Relaxed structures from a DFT study of B on Si's site at the C core of the basal 30° Shockley partial in SiC (P63mc)

They can include metastable forms and reference structures, such as a clean host or a free molecule. Learned potentials proposed many of the starting structures, and made any amorphous part.

The defect in the dipole's cell (BC448Si447, charge -1), relaxed in r2SCAN:
896
Lattice="19.1785 -20.1684 -0.681 18.2296 20.1684 0.7312 0 0 12.3107" pbc="T T T"
Si 11.854 0.253 0.033
Si 20.812 -2.199 0.132
C 15.387 -0.331 0.083
C 17.27 -17.957 0.192
Si 20.838 -17.334 0.195
C 20.888 -15.442 0.249
C 20.894 -5.353 0.242
Si 19.1 -4.728 0.228
C 19.048 -2.833 0.158
C 24.43 -2.8 0.185
Si 15.468 -2.22 0.184
Si 26.207 -2.137 0.196
C 15.552 -15.434 0.285
Si 19.114 -14.809 0.26
C 19.141 -12.913 0.29
C 24.502 -12.928 0.314
Si 15.584 -12.286 0.325
Si 20.925 -12.29 0.291
C 15.591 -10.402 0.325
C 20.931 -10.398 0.302
Si 17.366 -9.77 0.302
Si 22.713 -9.763 0.323
C 17.359 -7.878 0.284
C 22.704 -7.861 0.317
Si 15.577 -7.256 0.298
Si 20.915 -7.243 0.283
C 15.555 -5.373 0.27
Si 13.768 -4.75 0.306
Si 24.471 -4.696 0.278
C 13.716 -2.861 0.261
Si 10.249 -2.324 0.298
C 13.805 -12.903 0.364
C 10.257 -10.39 0.428
C 26.288 -10.404 0.384
Si 12.036 -9.769 0.375
C 12.032 -7.889 0.356
Si 10.254 -7.272 0.414
Si 26.284 -7.213 0.392
C 10.251 -5.404 0.416
C 26.28 -5.3 0.358
Si 28.071 -9.77 0.45
C 28.066 -7.856 0.477
Si 8.482 -4.777 0.495
Si 29.896 -4.7 0.544
C 8.486 -2.905 0.541
C 31.674 -5.351 0.597
C 29.94 -2.802 0.604
Si 5.014 -2.223 0.646
Si 8.673 0.235 0.581
C 3.228 -2.844 0.665
Si 31.755 -2.192 0.69
C 5.076 -0.328 0.748
C 31.88 -0.297 0.837
Si 3.331 0.31 0.777
Si 35.423 0.321 0.838
Si 30.143 0.344 0.91
C 3.427 2.202 0.873
Si 7.055 2.781 0.937
C 8.849 2.111 0.989
C 30.202 2.242 1.025
Si 33.741 2.846 0.961
C 7.091 4.683 0.996
Si 5.305 5.335 0.964
Si 7.112 7.858 1.04
Si 28.48 2.972 1.142
Si 10.698 5.292 1.12
Si 32.017 5.376 1.069
C 10.69 7.21 1.123
C 28.491 4.827 1.163
Si 26.71 5.422 1.241
C 26.709 7.298 1.232
Si 12.472 7.849 1.205
Si 28.488 7.908 1.173
C 12.465 9.752 1.216
Si 24.929 10.405 1.227
C 24.932 12.285 1.222
Si 12.473 12.922 1.248
C 24.998 2.252 1.315
C 12.497 4.681 1.257
C 23.182 4.753 1.322
Si 16.075 5.347 1.326
Si 21.404 5.373 1.342
C 16.053 7.245 1.283
C 21.385 7.265 1.31
Si 17.828 7.875 1.304
Si 23.155 7.899 1.285
C 17.819 9.765 1.293
C 23.151 9.778 1.266
Si 14.249 10.388 1.262
Si 19.599 10.4 1.293
C 14.254 12.29 1.282
C 19.605 12.293 1.3
Si 17.83 12.915 1.309
Si 23.164 12.913 1.27
C 17.855 14.805 1.34
C 23.179 14.794 1.301
Si 16.084 15.438 1.339
Si 21.417 15.433 1.337
Si 25.071 0.352 1.437
C 14.339 2.189 1.421
C 19.705 2.215 1.427
Si 12.521 2.779 1.351
Si 17.914 2.835 1.426
Si 23.222 2.865 1.372
C 17.865 4.725 1.358
C 16.135 17.334 1.4
Si 17.927 17.963 1.417
C 23.341 -0.297 1.526
Si 19.801 0.32 1.533
C 18.004 19.859 1.495
C 18.055 -0.322 1.573
Si 14.442 0.295 1.597
C 19.932 -17.959 1.72
Si 18.169 -17.329 1.739
C 16.382 -2.845 1.727
C 21.727 -2.822 1.694
Si 18.139 -2.21 1.683
Si 23.497 -2.182 1.689
C 12.656 -0.351 1.689
C 18.215 -15.439 1.793
Si 16.447 -14.804 1.824
Si 21.794 -14.816 1.797
C 21.818 -12.916 1.828
Si 18.251 -12.289 1.834
C 18.259 -10.401 1.839
Si 20.037 -9.767 1.838
C 14.693 -7.879 1.847
C 20.028 -7.871 1.824
Si 18.243 -7.251 1.816
C 18.221 -5.363 1.779
C 23.58 -5.335 1.819
Si 16.432 -4.737 1.791
Si 21.778 -4.718 1.775
C 27.206 -2.722 1.816
Si 12.816 -2.235 1.8
C 16.47 -12.912 1.854
Si 12.923 -12.272 1.914
Si 23.607 -12.295 1.85
C 12.927 -10.396 1.906
C 23.609 -10.396 1.868
Si 14.7 -9.768 1.867
Si 25.393 -9.761 1.913
C 25.387 -7.848 1.92
Si 12.91 -7.261 1.883
Si 23.596 -7.231 1.861
C 12.892 -5.378 1.867
Si 11.11 -4.751 1.94
Si 27.19 -4.655 1.904
C 11.061 -2.831 1.941
Si 9.366 -9.768 1.975
C 9.365 -7.894 1.962
Si 7.592 -7.27 2.022
Si 28.966 -7.225 2.034
C 7.6 -5.399 2.047
C 28.975 -5.319 2.051
Si 5.844 -4.747 2.107
Si 7.672 -2.259 2.116
Si 29.052 -2.16 2.144
Si 32.583 -4.723 2.16
C 5.879 -2.855 2.166
C 32.634 -2.826 2.228
Si 2.356 -2.209 2.216
C 7.828 -0.366 2.194
Si 34.435 -2.201 2.267
C 2.422 -0.313 2.294
Si 0.671 0.318 2.316
Si 6.031 0.284 2.276
Si 27.635 0.55 2.347
C 34.522 -0.306 2.366
Si 32.764 0.329 2.402
C 6.126 2.174 2.445
Si 4.347 2.818 2.429
C 29.274 -0.293 2.455
C 32.846 2.219 2.496
C 4.395 4.713 2.487
Si 9.78 2.722 2.617
Si 31.093 2.862 2.566
C 9.791 4.645 2.625
C 31.125 4.75 2.614
Si 8.002 5.306 2.559
C 8.008 7.221 2.584
C 27.62 2.369 2.705
Si 29.37 5.42 2.694
C 29.376 7.296 2.704
Si 9.793 7.847 2.652
C 9.787 9.754 2.679
Si 11.57 10.39 2.745
Si 25.851 2.919 2.825
C 25.827 4.791 2.798
Si 13.394 5.326 2.798
Si 24.054 5.398 2.845
C 13.376 7.23 2.76
C 18.722 7.255 2.85
C 24.044 7.283 2.821
Si 15.154 7.864 2.81
Si 20.494 7.885 2.846
Si 25.818 7.907 2.777
C 15.145 9.758 2.807
C 20.487 9.771 2.83
C 25.816 9.78 2.759
Si 16.927 10.394 2.829
Si 22.265 10.405 2.81
C 11.57 12.299 2.772
C 16.933 12.291 2.843
C 22.27 12.292 2.812
Si 15.155 12.914 2.831
Si 20.499 12.917 2.84
C 11.606 2.135 2.895
C 22.355 2.23 2.93
Si 15.236 2.821 2.949
C 15.191 4.713 2.867
C 20.527 4.736 2.893
Si 18.744 5.36 2.889
C 15.18 14.807 2.863
C 20.52 14.803 2.871
Si 18.754 15.436 2.888
C 18.799 17.33 2.946
C 26.053 -0.248 2.99
Si 22.443 0.335 3.046
C 17.037 2.206 2.975
Si 20.574 2.847 2.952
C 15.4 -0.334 3.129
C 20.696 -0.311 3.092
Si 17.144 0.309 3.087
C 19.044 -2.833 3.237
Si 20.808 -2.199 3.212
C 17.271 -17.957 3.269
Si 20.839 -17.334 3.271
C 20.888 -15.442 3.326
Si 19.114 -14.809 3.337
C 15.559 -5.375 3.346
C 20.893 -5.353 3.321
Si 19.098 -4.728 3.307
C 13.736 -2.865 3.331
C 24.447 -2.787 3.261
Si 15.482 -2.223 3.256
Si 26.235 -2.118 3.28
Si 11.788 0.25 3.293
C 15.553 -15.434 3.362
C 13.806 -12.903 3.442
C 19.14 -12.913 3.368
C 24.499 -12.924 3.391
Si 15.584 -12.286 3.401
Si 20.925 -12.29 3.368
C 15.591 -10.403 3.4
C 20.931 -10.398 3.38
Si 17.367 -9.77 3.379
Si 22.713 -9.764 3.401
C 12.033 -7.891 3.434
C 17.36 -7.878 3.36
C 22.704 -7.862 3.395
Si 15.579 -7.258 3.376
Si 20.915 -7.244 3.362
C 26.282 -5.3 3.434
Si 13.776 -4.755 3.384
Si 24.477 -4.69 3.355
C 10.256 -10.387 3.506
C 26.288 -10.404 3.462
Si 12.036 -9.77 3.452
Si 28.071 -9.77 3.528
Si 10.253 -7.279 3.487
Si 26.284 -7.212 3.468
C 10.249 -5.411 3.494
C 28.067 -7.856 3.554
Si 8.479 -4.786 3.587
Si 29.894 -4.701 3.626
C 8.474 -2.915 3.65
Si 10.23 -2.318 3.603
C 31.673 -5.351 3.675
C 3.224 -2.843 3.739
C 29.936 -2.804 3.694
Si 5.007 -2.221 3.722
Si 31.75 -2.188 3.775
C 5.084 -0.326 3.792
Si 3.333 0.311 3.835
Si 8.595 0.259 3.841
C 31.861 -0.294 3.933
Si 35.426 0.321 3.916
C 3.429 2.202 3.948
Si 30.103 0.352 4.005
Si 7.038 2.8 4.023
Si 33.741 2.846 4.038
Si 5.301 5.341 4.043
C 8.812 2.139 4.085
C 30.205 2.24 4.109
C 7.082 4.695 4.075
Si 32.018 5.376 4.147
Si 7.112 7.858 4.118
C 10.217 -0.507 4.164
Si 28.474 2.928 4.229
C 28.486 4.803 4.245
Si 10.699 5.294 4.196
C 10.691 7.211 4.2
C 12.503 4.687 4.329
Si 26.712 5.417 4.319
C 26.71 7.296 4.31
Si 12.473 7.849 4.283
Si 28.487 7.911 4.251
C 12.465 9.752 4.294
C 23.151 9.778 4.344
Si 14.249 10.388 4.339
Si 24.929 10.404 4.306
C 24.932 12.284 4.301
Si 12.473 12.922 4.326
Si 23.163 12.913 4.347
C 24.997 2.261 4.39
Si 12.534 2.792 4.425
Si 23.223 2.866 4.446
C 17.864 4.725 4.436
C 23.182 4.754 4.399
Si 16.074 5.346 4.405
Si 21.404 5.374 4.419
C 16.052 7.244 4.361
C 21.385 7.266 4.387
Si 17.828 7.875 4.382
Si 23.155 7.899 4.362
C 17.819 9.765 4.37
Si 19.599 10.4 4.371
C 14.254 12.29 4.36
C 19.606 12.293 4.379
Si 17.831 12.915 4.387
C 17.856 14.805 4.418
C 23.177 14.794 4.376
Si 16.085 15.438 4.417
Si 21.416 15.433 4.414
Si 25.111 0.37 4.497
C 14.356 2.191 4.493
C 19.703 2.215 4.507
Si 17.912 2.834 4.505
C 16.136 17.333 4.478
Si 17.929 17.963 4.496
C 23.361 -0.289 4.586
Si 19.792 0.319 4.614
C 18.005 19.859 4.575
C 12.845 -0.367 4.748
C 18.038 -0.32 4.654
Si 14.532 0.295 4.662
C 19.935 -17.96 4.798
Si 18.17 -17.33 4.817
C 16.376 -2.841 4.811
C 21.731 -2.82 4.769
Si 18.135 -2.209 4.764
Si 23.502 -2.174 4.761
C 18.216 -15.44 4.871
Si 16.447 -14.805 4.902
Si 21.791 -14.812 4.876
C 16.47 -12.912 4.932
C 21.817 -12.914 4.906
Si 18.251 -12.289 4.912
Si 23.606 -12.295 4.929
C 18.258 -10.401 4.917
C 23.609 -10.396 4.947
Si 14.705 -9.774 4.945
Si 20.036 -9.767 4.916
C 14.704 -7.892 4.924
C 20.027 -7.871 4.902
Si 18.242 -7.251 4.894
Si 23.596 -7.231 4.937
C 12.925 -5.417 4.946
C 18.218 -5.363 4.858
C 23.581 -5.335 4.893
Si 16.429 -4.735 4.871
Si 21.78 -4.716 4.851
C 27.197 -2.732 4.897
Si 12.867 -2.263 4.886
Si 12.924 -12.271 4.991
C 12.928 -10.395 4.985
Si 25.393 -9.761 4.991
C 9.367 -7.886 5.043
C 25.387 -7.848 4.997
Si 12.927 -7.28 4.962
Si 11.15 -4.83 5.027
Si 27.188 -4.659 4.982
C 11.163 -3.002 5.036
Si 9.367 -9.764 5.055
Si 7.592 -7.271 5.104
Si 28.965 -7.227 5.112
C 7.593 -5.402 5.129
C 28.973 -5.322 5.13
Si 5.835 -4.752 5.187
Si 32.585 -4.724 5.237
C 5.848 -2.868 5.246
Si 7.611 -2.25 5.207
Si 29.022 -2.148 5.223
C 32.639 -2.829 5.303
Si 2.364 -2.209 5.297
Si 34.437 -2.201 5.343
C 7.616 -0.356 5.296
C 2.44 -0.313 5.371
C 34.528 -0.306 5.441
Si 0.679 0.317 5.394
Si 5.932 0.301 5.37
C 29.162 -0.263 5.516
Si 32.775 0.331 5.471
C 6.101 2.189 5.525
Si 4.336 2.83 5.51
C 32.849 2.221 5.573
Si 31.097 2.864 5.64
C 4.388 4.721 5.566
Si 8.004 5.307 5.636
Si 9.8 2.735 5.687
C 9.797 4.652 5.701
C 31.127 4.752 5.691
C 8.008 7.221 5.662
Si 9.793 7.846 5.73
C 27.591 2.372 5.778
Si 29.372 5.423 5.763
C 13.374 7.227 5.839
C 29.377 7.298 5.778
C 9.787 9.754 5.757
C 25.817 9.782 5.837
Si 11.57 10.39 5.823
C 11.57 12.299 5.85
C 10.243 -0.516 5.903
Si 25.837 2.929 5.9
C 15.189 4.712 5.948
C 25.822 4.798 5.878
Si 13.391 5.321 5.881
Si 24.051 5.402 5.922
C 18.722 7.255 5.927
C 24.043 7.285 5.899
Si 15.153 7.863 5.888
Si 20.495 7.886 5.924
Si 25.819 7.908 5.855
C 15.144 9.758 5.884
C 20.488 9.771 5.908
Si 16.927 10.393 5.907
Si 22.265 10.406 5.888
C 16.933 12.29 5.921
C 22.272 12.294 5.891
Si 15.155 12.914 5.909
Si 20.5 12.917 5.918
C 15.181 14.806 5.94
C 25.947 -0.285 6.046
C 11.637 2.153 5.953
C 22.359 2.23 6.007
Si 15.231 2.82 6.031
Si 20.577 2.847 6.029
C 20.528 4.736 5.97
Si 18.745 5.36 5.967
C 20.522 14.804 5.95
Si 18.756 15.437 5.967
C 18.804 17.332 6.025
Si 22.454 0.335 6.113
Si 27.589 0.554 6.141
C 17.034 2.206 6.057
C 15.392 -0.33 6.241
C 20.705 -0.311 6.165
Si 11.866 0.259 6.204
Si 17.139 0.309 6.186
C 17.27 -17.957 6.347
C 19.048 -2.833 6.313
C 24.43 -2.8 6.34
Si 20.812 -2.199 6.288
Si 20.838 -17.334 6.351
C 15.552 -15.434 6.441
C 20.888 -15.442 6.404
Si 19.114 -14.809 6.415
C 19.141 -12.913 6.446
Si 20.925 -12.29 6.447
C 17.36 -7.878 6.44
Si 20.916 -7.244 6.439
C 15.558 -5.374 6.427
C 20.894 -5.353 6.397
Si 19.1 -4.728 6.384
Si 24.471 -4.696 6.433
C 13.73 -2.861 6.439
Si 15.477 -2.22 6.352
Si 26.207 -2.137 6.352
C 13.805 -12.903 6.52
C 24.501 -12.927 6.469
Si 15.584 -12.286 6.48
C 15.591 -10.403 6.481
C 20.931 -10.398 6.458
C 26.288 -10.404 6.539
Si 12.036 -9.769 6.532
Si 17.367 -9.77 6.457
Si 22.713 -9.763 6.479
C 12.033 -7.89 6.513
C 22.705 -7.861 6.472
Si 15.578 -7.257 6.455
Si 26.284 -7.213 6.547
C 26.28 -5.3 6.514
Si 13.772 -4.75 6.472
Si 10.258 -2.316 6.545
C 10.257 -10.39 6.583
Si 28.071 -9.77 6.606
C 28.066 -7.856 6.632
Si 10.254 -7.272 6.578
C 10.252 -5.405 6.586
Si 8.485 -4.775 6.657
Si 29.896 -4.7 6.699
C 8.49 -2.902 6.694
C 31.674 -5.351 6.752
C 3.231 -2.843 6.826
C 29.94 -2.802 6.759
Si 5.019 -2.222 6.817
Si 31.755 -2.192 6.845
Si 8.669 0.243 6.75
C 5.076 -0.327 6.906
Si 3.331 0.31 6.934
C 31.88 -0.297 6.992
Si 35.423 0.321 6.993
C 3.427 2.202 7.029
Si 30.143 0.344 7.066
C 8.847 2.115 7.144
Si 7.054 2.783 7.094
Si 33.741 2.846 7.117
Si 5.305 5.336 7.12
C 30.202 2.242 7.181
C 7.09 4.684 7.151
Si 32.017 5.376 7.225
Si 7.112 7.858 7.196
Si 28.48 2.972 7.297
C 28.491 4.827 7.319
Si 10.697 5.291 7.278
C 10.69 7.21 7.279
Si 28.488 7.908 7.328
C 12.496 4.679 7.414
Si 26.71 5.422 7.396
C 16.053 7.245 7.439
C 26.709 7.298 7.388
Si 12.472 7.849 7.361
Si 23.155 7.899 7.44
C 12.465 9.752 7.371
C 17.819 9.765 7.448
C 23.151 9.778 7.422
Si 14.249 10.388 7.417
Si 19.599 10.4 7.448
Si 24.929 10.405 7.385
C 14.254 12.29 7.437
C 24.932 12.285 7.383
Si 12.473 12.922 7.404
Si 23.164 12.914 7.428
C 24.998 2.252 7.471
Si 12.518 2.774 7.512
Si 23.222 2.865 7.527
C 17.865 4.726 7.513
C 23.182 4.753 7.477
Si 16.076 5.347 7.483
Si 21.404 5.373 7.498
C 21.385 7.265 7.465
Si 17.828 7.875 7.46
C 19.605 12.293 7.456
Si 17.83 12.915 7.464
C 17.855 14.805 7.496
C 23.18 14.795 7.461
Si 16.084 15.438 7.495
Si 21.419 15.433 7.496
Si 25.071 0.353 7.592
C 14.339 2.187 7.577
C 19.705 2.216 7.583
Si 17.915 2.835 7.582
C 16.135 17.334 7.556
Si 17.927 17.964 7.574
C 18.057 -0.321 7.729
C 23.341 -0.297 7.681
Si 19.803 0.32 7.689
C 18.004 19.859 7.651
C 21.727 -2.822 7.85
Si 18.143 -2.21 7.84
Si 23.498 -2.182 7.844
C 12.663 -0.354 7.843
Si 14.441 0.291 7.755
C 19.932 -17.959 7.876
Si 18.169 -17.329 7.894
C 18.216 -15.439 7.949
C 18.223 -5.364 7.935
Si 16.435 -4.737 7.948
Si 21.779 -4.718 7.93
C 16.39 -2.845 7.887
Si 16.447 -14.804 7.979
Si 21.795 -14.816 7.953
C 16.47 -12.912 8.01
C 21.819 -12.916 7.984
Si 18.251 -12.289 7.99
Si 23.607 -12.296 8.006
C 18.259 -10.401 7.995
C 23.609 -10.397 8.024
Si 14.699 -9.766 8.022
Si 20.037 -9.767 7.993
C 14.691 -7.878 8.002
C 20.029 -7.871 7.98
Si 12.907 -7.253 8.04
Si 18.244 -7.251 7.972
Si 23.596 -7.231 8.016
C 12.886 -5.372 8.025
C 23.58 -5.335 7.974
C 27.206 -2.722 7.971
Si 12.783 -2.241 7.981
Si 12.923 -12.272 8.069
C 12.927 -10.397 8.062
Si 9.365 -9.769 8.131
Si 25.393 -9.761 8.069
C 9.363 -7.898 8.118
C 25.387 -7.848 8.075
Si 11.099 -4.708 8.123
Si 27.19 -4.655 8.059
Si 7.596 -7.262 8.183
Si 28.966 -7.225 8.189
C 7.608 -5.389 8.21
C 28.975 -5.319 8.206
C 11.022 -2.799 8.195
Si 5.854 -4.742 8.267
Si 32.583 -4.723 8.315
C 5.906 -2.852 8.331
Si 7.725 -2.259 8.306
Si 29.052 -2.16 8.299
C 7.826 -0.364 8.347
C 32.633 -2.825 8.383
Si 2.356 -2.209 8.373
Si 34.434 -2.201 8.422
C 2.421 -0.313 8.45
Si 6.037 0.281 8.434
C 34.522 -0.306 8.521
Si 0.671 0.318 8.472
Si 27.635 0.55 8.503
C 29.274 -0.294 8.61
Si 32.764 0.329 8.557
C 6.128 2.172 8.6
Si 4.35 2.816 8.586
C 4.396 4.712 8.643
C 32.846 2.219 8.651
Si 31.093 2.862 8.721
Si 8.003 5.303 8.715
C 8.008 7.219 8.74
Si 9.783 2.715 8.776
C 9.791 4.641 8.781
C 31.125 4.75 8.77
Si 29.37 5.42 8.85
Si 9.793 7.846 8.808
C 9.787 9.754 8.835
C 27.62 2.368 8.86
C 13.375 7.228 8.915
C 29.376 7.296 8.859
Si 25.818 7.906 8.933
C 25.816 9.778 8.915
Si 11.57 10.39 8.901
C 11.57 12.299 8.927
Si 25.851 2.918 8.98
C 15.191 4.712 9.022
C 20.527 4.736 9.049
C 25.827 4.791 8.953
Si 13.393 5.323 8.954
Si 18.744 5.36 9.045
Si 24.054 5.398 9
C 18.722 7.255 9.005
C 24.044 7.282 8.977
Si 15.154 7.863 8.966
Si 20.494 7.885 9.002
C 15.145 9.758 8.962
C 20.487 9.771 8.986
Si 16.927 10.394 8.984
Si 22.265 10.405 8.966
C 16.933 12.291 8.998
C 22.27 12.292 8.968
Si 15.154 12.914 8.986
Si 20.499 12.917 8.996
C 15.18 14.807 9.018
C 20.52 14.802 9.027
Si 18.754 15.436 9.044
C 26.053 -0.248 9.145
C 11.599 2.116 9.05
C 17.036 2.205 9.13
C 22.356 2.23 9.085
Si 15.235 2.819 9.104
Si 20.575 2.847 9.108
C 18.799 17.33 9.102
C 20.697 -0.311 9.248
Si 17.143 0.309 9.243
Si 22.443 0.335 9.201
C 15.401 -0.335 9.284
C 17.27 -17.957 9.424
Si 20.84 -17.334 9.426
C 19.047 -2.833 9.394
C 24.447 -2.787 9.416
Si 15.478 -2.223 9.412
Si 20.81 -2.199 9.368
Si 26.235 -2.118 9.435
Si 11.756 0.2 9.441
C 15.553 -15.434 9.518
C 20.889 -15.443 9.482
Si 19.115 -14.809 9.492
C 19.141 -12.913 9.524
C 24.501 -12.926 9.547
Si 20.925 -12.29 9.524
C 20.931 -10.398 9.535
Si 17.367 -9.77 9.534
C 17.359 -7.878 9.516
Si 15.577 -7.256 9.531
Si 20.915 -7.244 9.517
C 15.559 -5.374 9.501
C 20.893 -5.353 9.476
Si 13.774 -4.749 9.538
Si 19.099 -4.728 9.463
Si 24.477 -4.69 9.51
C 13.739 -2.864 9.487
C 13.806 -12.903 9.597
Si 15.584 -12.285 9.556
C 15.591 -10.402 9.555
C 26.288 -10.405 9.617
Si 12.036 -9.769 9.607
Si 22.713 -9.764 9.556
C 12.033 -7.892 9.589
C 22.704 -7.863 9.55
Si 10.253 -7.279 9.641
Si 26.284 -7.213 9.624
C 10.249 -5.427 9.645
C 26.282 -5.3 9.59
C 10.257 -10.389 9.661
Si 28.071 -9.77 9.683
C 28.067 -7.856 9.709
Si 8.509 -4.745 9.744
C 31.673 -5.351 9.83
Si 29.894 -4.701 9.781
C 8.599 -2.875 9.814
C 29.936 -2.804 9.849
B 10.211 -2.304 9.827
C 3.228 -2.843 9.894
Si 5.016 -2.222 9.876
Si 31.75 -2.188 9.93
C 5.085 -0.327 9.947
Si 8.62 0.218 9.992
Si 3.335 0.31 9.99
C 31.861 -0.294 10.088
Si 35.425 0.321 10.071
C 3.429 2.201 10.103
Si 30.102 0.352 10.161
C 8.824 2.116 10.242
Si 7.048 2.786 10.179
Si 33.741 2.846 10.194
C 7.086 4.687 10.231
Si 5.304 5.337 10.198
C 10.207 -0.633 10.266
C 30.205 2.24 10.265
Si 32.018 5.376 10.302
Si 7.112 7.857 10.273
Si 28.474 2.928 10.384
C 28.486 4.803 10.4
Si 10.699 5.29 10.351
C 10.691 7.209 10.355
Si 12.473 7.849 10.438
Si 28.487 7.91 10.406
C 12.465 9.752 10.449
C 24.998 2.261 10.545
C 12.501 4.681 10.482
Si 26.712 5.417 10.474
C 16.052 7.244 10.517
C 21.385 7.266 10.542
C 26.71 7.295 10.465
Si 17.828 7.875 10.537
Si 23.155 7.899 10.517
C 17.819 9.765 10.526
C 23.151 9.778 10.499
Si 14.249 10.388 10.495
Si 19.598 10.4 10.526
Si 24.929 10.406 10.461
C 14.254 12.29 10.515
C 19.605 12.293 10.534
C 24.932 12.285 10.456
Si 12.473 12.921 10.481
Si 17.83 12.915 10.542
Si 23.164 12.914 10.502
C 23.179 14.794 10.53
C 14.354 2.188 10.648
Si 12.529 2.779 10.574
Si 23.223 2.866 10.602
C 17.864 4.724 10.591
C 23.182 4.754 10.555
Si 16.074 5.345 10.56
Si 21.404 5.374 10.575
C 17.855 14.805 10.574
Si 16.085 15.438 10.572
Si 21.418 15.433 10.569
C 16.135 17.333 10.633
C 23.362 -0.289 10.742
Si 25.111 0.37 10.653
C 19.702 2.215 10.662
Si 17.912 2.833 10.66
Si 17.927 17.963 10.651
C 18.005 19.859 10.73
C 18.038 -0.32 10.81
Si 14.523 0.291 10.812
Si 19.792 0.319 10.769
C 21.731 -2.82 10.925
Si 18.135 -2.209 10.919
Si 23.503 -2.174 10.916
C 12.837 -0.369 10.896
C 19.935 -17.96 10.953
Si 18.17 -17.33 10.972
C 18.216 -15.44 11.026
Si 21.792 -14.813 11.031
Si 18.242 -7.251 11.049
C 18.219 -5.363 11.013
C 23.581 -5.335 11.049
Si 16.429 -4.735 11.025
Si 21.781 -4.716 11.007
C 16.377 -2.842 10.965
Si 12.818 -2.266 11.011
Si 16.447 -14.805 11.057
C 16.47 -12.911 11.088
C 21.817 -12.914 11.061
Si 12.924 -12.271 11.146
Si 18.251 -12.289 11.067
Si 23.607 -12.296 11.084
C 12.928 -10.396 11.14
C 18.258 -10.401 11.073
C 23.61 -10.397 11.102
Si 14.704 -9.771 11.1
Si 20.036 -9.767 11.071
Si 25.393 -9.761 11.146
C 14.701 -7.889 11.079
C 20.027 -7.871 11.057
Si 12.922 -7.273 11.115
Si 23.596 -7.231 11.092
C 12.916 -5.408 11.097
Si 11.136 -4.797 11.15
Si 27.188 -4.659 11.137
C 11.098 -2.969 11.078
C 27.197 -2.732 11.053
Si 9.366 -9.765 11.209
C 9.366 -7.89 11.196
C 25.387 -7.848 11.153
Si 7.594 -7.265 11.254
Si 28.965 -7.227 11.267
C 7.598 -5.396 11.277
C 28.973 -5.322 11.285
Si 5.841 -4.751 11.338
Si 7.642 -2.256 11.333
Si 32.585 -4.724 11.392
C 5.862 -2.868 11.394
Si 2.363 -2.209 11.449
Si 29.022 -2.148 11.378
C 7.615 -0.361 11.449
C 32.638 -2.828 11.459
Si 34.436 -2.201 11.498
C 2.44 -0.313 11.525
Si 0.679 0.317 11.549
Si 5.937 0.297 11.522
C 34.528 -0.307 11.596
Si 32.775 0.331 11.626
C 29.162 -0.263 11.671
C 6.104 2.186 11.68
C 32.849 2.221 11.728
Si 4.339 2.828 11.665
C 4.389 4.719 11.721
Si 9.802 2.729 11.839
Si 31.097 2.864 11.796
C 31.127 4.752 11.847
Si 8.005 5.304 11.791
C 8.008 7.22 11.818
C 27.591 2.372 11.934
C 9.797 4.649 11.857
Si 29.372 5.422 11.919
C 29.377 7.297 11.933
Si 9.793 7.845 11.885
C 9.787 9.754 11.912
C 10.236 -0.525 12.039
C 25.822 4.798 12.033
Si 13.39 5.319 12.033
C 13.374 7.226 11.993
Si 15.153 7.862 12.043
Si 25.818 7.908 12.009
C 15.144 9.757 12.04
C 25.817 9.78 11.992
Si 11.57 10.39 11.978
Si 22.265 10.406 12.043
C 11.57 12.299 12.005
C 22.271 12.293 12.045
C 11.637 2.15 12.111
Si 25.837 2.929 12.055
C 15.189 4.711 12.102
C 20.528 4.736 12.126
Si 18.745 5.36 12.122
Si 24.051 5.402 12.078
C 18.722 7.255 12.083
C 24.042 7.285 12.054
Si 20.495 7.885 12.079
C 20.488 9.771 12.063
Si 16.926 10.393 12.062
C 16.933 12.29 12.076
Si 15.155 12.914 12.064
Si 20.5 12.917 12.073
C 15.181 14.806 12.095
C 20.522 14.803 12.104
Si 18.755 15.437 12.122
C 25.947 -0.285 12.202
C 17.033 2.205 12.212
C 22.359 2.23 12.162
Si 15.23 2.818 12.183
Si 20.576 2.847 12.185
C 18.802 17.331 12.179
C 20.705 -0.311 12.32
Si 17.136 0.308 12.339
Si 22.454 0.335 12.269
Si 27.589 0.554 12.297
